Relaxed crystal structures

GaAsO4 (P3121), relaxed in r2SCAN:
{"group": "P3_121", "cell": {"a": 4.999, "c": 11.439}, "sites": [["Ga", "3a", 0.451, 0, "1/3"], ["As", "3b", 0.4491, 0, "5/6"], ["O", "6c", 0.0801, 0.6825, 0.2836], ["O", "6c", 0.1014, 0.7044, 0.7949]]}

Ga2O3 (R-3c), relaxed in r2SCAN:
{"group": "R-3c", "cell": {"a": 4.985, "c": 13.442}, "sites": [["Ga", "12c", 0, 0, 0.1446], ["O", "18e", 0.3036, 0, 0.25]]}

NaGaO2 (R-3m), relaxed in r2SCAN:
{"group": "R-3m", "cell": {"a": 2.977, "c": 15.946}, "sites": [["Na", "3a", 0, 0, 0], ["Ga", "3b", 0, 0, 0.5], ["O", "6c", 0, 0, 0.2328]]}
